Relaxed crystal structures

Fe3Co4Ge (R-3m), relaxed in r2SCAN:
{"group": "R-3m", "cell": {"a": 4.024, "c": 19.756}, "sites": [["Ge", "3a", 0, 0, 0], ["Fe", "3b", 0, 0, 0.5], ["Fe", "6c", 0, 0, 0.25], ["Co", "6c", 0, 0, 0.1266], ["Co", "6c", 0, 0, 0.3763]]}

FeCo3Ge (R3m), relaxed in r2SCAN:
{"group": "R3m", "cell": {"a": 3.997, "c": 12.459}, "sites": [["Ge", "3a", 0, 0, 0], ["Co", "3a", 0, 0, 0.1978], ["Co", "3a", 0, 0, 0.4007], ["Co", "3a", 0, 0, 0.6004], ["Fe", "3a", 0, 0, 0.797]]}
